Relaxed crystal structures

Ba2LaTaO6 (Fm-3m), relaxed in HSE06:
{"group": "Fm-3m", "cell": {"a": 8.682}, "sites": [["Ba", "8c", 0.25, 0.25, 0.25], ["La", "4a", 0, 0, 0], ["Ta", "4b", 0.5, 0.5, 0.5], ["O", "24e", 0.271, 0, 0]]}

Ba2LaTaO6 (Fm-3m), relaxed in PBEsol:
{"group": "Fm-3m", "cell": {"a": 8.646}, "sites": [["Ba", "8c", 0.25, 0.25, 0.25], ["La", "4a", 0, 0, 0], ["Ta", "4b", 0.5, 0.5, 0.5], ["O", "24e", 0.2702, 0, 0]]}

Ba2LaBiO6 (Fm-3m), relaxed in HSE06:
{"group": "Fm-3m", "cell": {"a": 8.814}, "sites": [["Ba", "8c", 0.25, 0.25, 0.25], ["La", "4a", 0, 0, 0], ["Bi", "4b", 0.5, 0.5, 0.5], ["O", "24e", 0.2642, 0, 0]]}

Ba3WO6 (Fm-3m), relaxed in HSE06:
{"group": "Fm-3m", "cell": {"a": 8.835}, "sites": [["Ba", "8c", 0.25, 0.25, 0.25], ["Ba", "4a", 0, 0, 0], ["W", "4b", 0.5, 0.5, 0.5], ["O", "24e", 0.2835, 0, 0]]}

Ba2ThZrO6 (Fm-3m), relaxed in HSE06:
{"group": "Fm-3m", "cell": {"a": 8.746}, "sites": [["Ba", "8c", 0.25, 0.25, 0.25], ["Th", "4a", 0, 0, 0], ["Zr", "4b", 0.5, 0.5, 0.5], ["O", "24e", 0.2606, 0, 0]]}

RaBaTh2O6 (Fm-3m), relaxed in HSE06:
{"group": "Fm-3m", "cell": {"a": 9.151}, "sites": [["Ba", "4a", 0, 0, 0], ["Ra", "4b", 0.5, 0.5, 0.5], ["Th", "8c", 0.25, 0.25, 0.25], ["O", "24d", 0, 0.25, 0.25]]}

Ra2BaWO6 (Fm-3m), relaxed in HSE06:
{"group": "Fm-3m", "cell": {"a": 8.897}, "sites": [["Ra", "8c", 0.25, 0.25, 0.25], ["Ba", "4a", 0, 0, 0], ["W", "4b", 0.5, 0.5, 0.5], ["O", "24e", 0.2844, 0, 0]]}

Ra2BaWO6 (R-3), relaxed in HSE06:
{"group": "R-3", "cell": {"a": 6.359, "c": 14.932}, "sites": [["Ra", "6c", 0, 0, 0.2555], ["Ba", "3a", 0, 0, 0], ["W", "3b", 0, 0, 0.5], ["O", "18f", 0.2054, 0.2741, 0.5748]]}

Ba2AcBiO6 (Fm-3m), relaxed in HSE06:
{"group": "Fm-3m", "cell": {"a": 8.944}, "sites": [["Ba", "8c", 0.25, 0.25, 0.25], ["Ac", "4a", 0, 0, 0], ["Bi", "4b", 0.5, 0.5, 0.5], ["O", "24e", 0.2676, 0, 0]]}

Ra2BaTeO6 (Fm-3m), relaxed in HSE06:
{"group": "Fm-3m", "cell": {"a": 8.885}, "sites": [["Ra", "8c", 0.25, 0.25, 0.25], ["Ba", "4a", 0, 0, 0], ["Te", "4b", 0.5, 0.5, 0.5], ["O", "24e", 0.2832, 0, 0]]}

Ra2BaPoO6 (Fm-3m), relaxed in PBEsol:
{"group": "Fm-3m", "cell": {"a": 9.025}, "sites": [["Ra", "8c", 0.25, 0.25, 0.25], ["Ba", "4a", 0, 0, 0], ["Po", "4b", 0.5, 0.5, 0.5], ["O", "24e", 0.2732, 0, 0]]}

Ra2BaPoO6 (Fm-3m), relaxed in HSE06:
{"group": "Fm-3m", "cell": {"a": 9.06}, "sites": [["Ra", "8c", 0.25, 0.25, 0.25], ["Ba", "4a", 0, 0, 0], ["Po", "4b", 0.5, 0.5, 0.5], ["O", "24e", 0.2762, 0, 0]]}

Ra2BaPoO6 (R-3), relaxed in HSE06:
{"group": "R-3", "cell": {"a": 6.472, "c": 15.307}, "sites": [["Ra", "6c", 0, 0, 0.2557], ["Ba", "3a", 0, 0, 0], ["Po", "3b", 0, 0, 0.5], ["O", "18f", 0.2131, 0.2856, 0.5773]]}

Ra2BaPoO6 (C2/m), relaxed in HSE06:
{"group": "I2/m", "cell": {"a": 6.466, "b": 6.341, "c": 9.029, "beta": 91.61}, "sites": [["Ra", "4i", 0.5104, 0, 0.2455], ["Ba", "2a", 0, 0, 0], ["Po", "2c", 0, 0, 0.5], ["O", "4i", 0.0816, 0, 0.2832], ["O", "8j", 0.2161, 0.2268, 0.5474]]}
